Relaxed surfaces of Ba3P2O4Se4 (P-1)

Miller indices refer to the conventional cell with roughly a = 6.8 Å, b = 7.1 Å, c = 12.8 Å, alpha = 82.8°, beta = 78.8°, gamma = 81.2°. A slab's termination, or an adsorbate's site, needn't be the most stable one. Unless it was free, the lattice is the bulk crystal's, which may come from another functional.

A (001) slab (6 Ba, 8 O, 4 P and 8 Se atoms), relaxed in r2SCAN:
26
Lattice="6.8378 0 0 1.1415 7.0697 0 0 0 25.4485" pbc="T T F"
Se 2.881 1.753 7.804
Ba 2.981 5.147 8.14
Se 5.947 3.594 8.236
Se 7.064 6.962 8.198
P 4.865 1.734 8.767
O 3.603 6.211 10.372
O 1.927 4.392 10.541
Ba 1.325 1.752 10.802
Se 4.726 1.735 10.984
Ba 6.133 5.393 11.213
P 2.704 5.436 11.381
O 1.698 6.431 12.007
O 3.594 4.843 12.473
O 6.885 3.544 12.975
O 1.943 1.956 13.442
P 0.938 2.952 14.068
Ba 4.346 2.994 14.236
Se 5.754 6.652 14.465
Ba 2.317 6.635 14.646
O 1.715 3.996 14.907
O 6.876 2.176 15.077
P 5.614 6.653 16.681
Se 4.533 4.794 17.213
Se 3.415 1.425 17.251
Ba 0.661 3.24 17.308
Se 7.599 6.634 17.644

A (010) slab (12 Ba, 16 O, 8 P and 16 Se atoms), relaxed in r2SCAN with the first 24 atoms held:
52
Lattice="6.8378 0 0 -2.5002 12.5059 0 0 0 30.661" pbc="T T F"
O 0.558 7.332 12.234
O 2.242 5.385 12.481
Ba 4.784 6.538 13.101
P 1.352 6.419 13.188
Ba 1.749 9.806 13.428
Se 6.239 0.086 13.686
P 4.272 1.062 13.948
Ba 0.915 3.04 14.03
O 0.354 5.674 14.116
O 2.256 7.329 14.066
Se 4.359 3.251 14.182
Se -1.317 9.386 14.93
Se 3.383 0.141 15.731
O 1.712 3.853 16.545
Se 4.545 6.276 16.479
O -0.19 2.198 16.595
Ba 1.15 6.487 16.631
P 4.632 8.465 16.713
Se 2.665 9.44 16.975
Ba -2.184 12.227 17.233
P 0.714 3.108 17.473
Ba 4.12 2.989 17.56
O -0.176 4.142 18.18
O 1.508 2.195 18.427
Se -2.1 10.518 8.264
Se 3.388 7.228 9.039
O 0.525 4.631 9.462
O 5.4 2.921 9.653
Ba -0.018 7.272 9.686
P 3.575 9.36 9.668
Se 1.576 10.244 10.003
Ba 6.123 0.494 10.416
P -0.459 3.878 10.383
Ba 2.965 3.96 10.45
O 5.518 4.943 11.115
O 0.395 2.982 11.334
Se 4.623 9.465 11.638
Se 3.078 0.648 12.133
Se -1.012 8.879 18.528
Se 4.281 0.062 19.023
O 1.671 6.545 19.327
O 3.386 4.584 19.546
Ba -0.899 5.567 20.211
Ba 2.781 9.033 20.245
P 2.525 5.649 20.278
Se -2.01 11.789 20.658
P 5.329 0.167 20.993
Ba 2.084 2.255 20.976
O 3.503 6.606 21.008
O 1.541 4.895 21.199
Se 5.516 2.299 21.622
Se 1.665 11.514 22.397
